Relaxed structures: Hg0.25Mg0.75S/Zn0.4375Cd0.5625S0.75Te0.25 on Zn0.4375Cd0.5625S0.75Te0.25(110)

Each layer is strained to the substrate's lattice, and an alloy is one quasirandom cell.

Bulk Hg0.25Mg0.75S, strained in its (110) plane (4 Hg, 12 Mg and 16 S atoms), relaxed in r2SCAN+rVV10:
32
Lattice="8.2293 0 0 0 11.638 0 0 0 7.9383" pbc="T T T"
S 6.172 4.449 0.905
S 2.061 4.464 0.917
S 2.131 10.165 0.921
Hg 8.2 11.552 0.932
Mg 4.12 5.836 0.965
Mg 8.227 5.835 0.967
S 6.073 10.11 0.979
Mg 4.115 11.617 0.962
S 4.115 1.361 2.979
S 8.221 1.408 3.02
Hg 2.062 2.92 2.977
Hg 6.157 2.942 2.984
S 4.213 7.213 2.993
S 8.149 7.239 2.982
Hg 2.079 8.656 3.009
Mg 6.171 8.725 3.004
S 2.053 4.461 5.043
Mg 4.116 5.798 4.991
Mg 8.225 5.834 4.989
S 2.056 10.247 5.042
S 6.172 10.199 4.976
Mg 4.118 11.607 4.993
Mg 8.224 11.603 4.99
S 6.174 4.449 5.062
S 0.01 1.546 6.868
S 4.122 1.482 6.948
Mg 2.082 2.903 6.948
S 4.113 7.304 6.932
S 8.228 7.322 6.945
Mg 2.06 8.677 6.922
Mg 6.169 8.684 6.92
Mg 6.169 2.878 6.951

Bulk Zn0.4375Cd0.5625S0.75Te0.25, strained in its (110) plane (9 Cd, 12 S, 4 Te and 7 Zn atoms), relaxed in r2SCAN+rVV10:
32
Lattice="8.2293 0 0 0 11.638 0 0 0 8.2023" pbc="T T T"
Zn 3.913 11.522 0.892
S 6.031 4.56 0.991
S 2.149 10.021 1.001
Cd 0.239 0.039 1.054
S 2.154 4.426 1.138
Cd 0.03 5.848 1.069
Zn 4.032 5.861 1.07
Te 6.133 10.189 1.061
Cd 6.225 2.891 2.915
S 4.06 7.358 2.924
S 0.178 1.61 3.045
Zn 1.987 3.082 3.05
S 0.08 7.514 3.021
Zn 6.14 8.536 3.04
Zn 2.132 8.776 3.038
Te 3.93 1.349 3.067
S 2.056 4.317 5.018
Cd 0.198 0.059 5.096
Cd 0.214 6.041 5.069
Cd 3.93 6.004 5.069
Te 6.116 10.13 5.078
Te 6.194 4.451 5.189
S 2.142 9.988 5.154
Zn 3.918 11.518 5.265
S 3.973 1.241 7.192
S 0.055 1.499 7.202
Cd 2.094 3.006 7.204
S 0.235 7.338 7.222
Cd 6.153 8.367 7.199
Zn 2.104 8.734 7.219
S 3.898 7.202 7.321
Cd 6.058 2.727 7.361

A superlattice of the two layers (18 Cd, 8 Hg, 24 Mg, 56 S, 8 Te and 14 Zn atoms), relaxed in r2SCAN:
128
Lattice="8.2293 0 0 0 11.638 0 0 0 32.2813" pbc="T T T"
S 2.133 10.09 0.863
S 2.069 4.42 0.976
S 6.162 4.451 0.983
Mg 0.028 5.777 1.007
Mg 4.09 5.796 1
Hg 8.224 11.483 0.967
Mg 4.087 11.551 0.987
S 6.069 10.124 1.169
S 4.118 1.32 2.989
Hg 2.062 2.858 3.029
Hg 6.162 2.911 3.045
S 4.209 7.176 3.027
S 8.148 7.186 3.022
Hg 2.068 8.614 2.986
S 8.217 1.368 3.056
Mg 6.174 8.661 3.103
Mg 0.001 5.778 5.025
Mg 4.112 5.778 5.029
S 2.062 10.21 5.043
S 6.174 10.167 5.038
Mg 4.128 11.573 5.015
Mg 8.221 11.56 5.025
S 2.061 4.427 5.08
S 6.166 4.428 5.113
S 8.228 1.522 6.891
Mg 2.062 8.653 6.943
S 4.114 1.456 6.964
Mg 2.072 2.867 6.976
Mg 6.157 2.855 6.986
S 0.001 7.288 6.966
S 4.108 7.27 6.976
Mg 6.162 8.646 6.956
S 2.061 4.42 8.886
S 6.168 4.419 8.875
Mg 0.002 5.787 8.913
Mg 4.114 5.794 8.945
S 2.135 10.138 8.887
S 6.072 10.1 8.912
Hg 8.209 11.532 8.897
Mg 4.115 11.597 8.915
S 4.115 1.32 10.943
Hg 2.064 2.868 10.946
Hg 6.156 2.897 10.943
S 8.149 7.205 10.911
Mg 6.171 8.688 10.893
S 8.219 1.366 11.002
S 4.202 7.193 10.965
Hg 2.062 8.656 11.004
S 6.163 10.176 12.836
Mg 0.007 5.752 12.888
S 2.062 4.418 13.005
S 6.157 4.423 13.007
Mg 4.099 5.763 12.95
Mg 4.122 11.585 12.972
Mg 8.207 11.591 13
S 2.054 10.24 13.055
Mg 6.148 8.519 14.642
S 0.004 1.615 14.837
S 0.039 7.311 14.761
S 4.074 1.467 14.925
Mg 6.12 2.913 14.935
S 4.073 7.208 14.93
Mg 2.079 8.673 14.943
Mg 2.078 2.944 14.963
S 6.057 4.542 16.791
Te 6.124 10.186 16.788
Zn 3.947 11.623 16.77
Cd 0.182 0.112 16.9
S 2.156 4.459 16.946
Cd 0.017 5.898 16.89
Zn 4.083 5.879 16.907
S 2.146 10.129 16.938
Cd 6.243 2.929 18.754
S 4.061 7.388 18.754
S 0.089 7.552 18.847
Zn 6.141 8.573 18.819
S 0.198 1.658 18.901
Zn 2.007 3.149 18.886
Zn 2.139 8.84 18.92
Te 3.945 1.403 18.96
Cd 0.198 0.088 20.935
S 2.06 4.369 20.866
Cd 0.218 6.097 20.915
Cd 3.942 6.05 20.913
Te 6.119 10.152 20.878
Te 6.204 4.496 21.022
S 2.144 10.017 21.032
Zn 3.923 11.539 21.131
S 0.058 1.527 23.038
Cd 2.103 3.031 23.04
Cd 6.155 8.438 23.046
S 3.987 1.262 23.058
S 0.226 7.373 23.084
Zn 2.102 8.753 23.088
Cd 6.065 2.765 23.189
S 3.91 7.24 23.17
S 6.033 4.581 25.036
Zn 3.916 11.555 24.975
Cd 0.233 0.073 25.093
Cd 0.03 5.876 25.134
Zn 4.034 5.879 25.11
S 2.147 10.057 25.056
S 2.155 4.449 25.181
Te 6.133 10.212 25.157
Cd 6.221 2.93 26.97
S 4.058 7.372 26.967
Te 3.925 1.387 27.141
S 0.176 1.65 27.083
Zn 1.983 3.131 27.114
S 0.084 7.524 27.105
Zn 6.141 8.535 27.128
Zn 2.133 8.794 27.07
Cd 0.187 0.053 29.083
S 2.033 4.373 29.079
Cd 3.935 6.045 29.131
Te 6.199 4.491 29.243
Cd 0.194 6.121 29.213
S 2.136 10.001 29.169
Te 6.116 10.121 29.191
Zn 3.923 11.524 29.314
S 4.026 1.257 31.229
S 0.047 1.413 31.234
Cd 2.082 2.935 31.19
Zn 2.086 8.752 31.23
S 3.935 7.303 31.344
Cd 6.112 2.718 31.369
S 0.192 7.362 31.416
Cd 6.167 8.555 31.459
